Relaxed point defects in ThAl4 (I4/mmm)

Each is one defect in a periodic cell, named by the atoms that it adds and removes. Nearby atoms may have rearranged, and its site needn't be the most stable one. Unless it was free, the lattice is the bulk crystal's, which may come from another functional.

One interstitial H atom (Al8HTh2), relaxed in r2SCAN with the lattice free:
11
Lattice="4.3159 4.2299 0.0627 4.2912 -4.2017 0.0367 6.3713 -6.3214 -5.6212" pbc="T T T"
Th 10.576 -6.343 -5.489
H 8.45 -5.64 -5.515
Th 10.657 -2.148 -5.491
Al 8.456 -4.178 -4.245
Al 12.778 -4.244 -4.189
Al 6.319 -4.223 -2.729
Al 10.6 -4.193 -2.704
Al 4.255 -2.141 -2.681
Al 8.535 -2.117 -2.606
Al 6.373 -2.058 -1.115
Al 6.414 2.077 -1.103
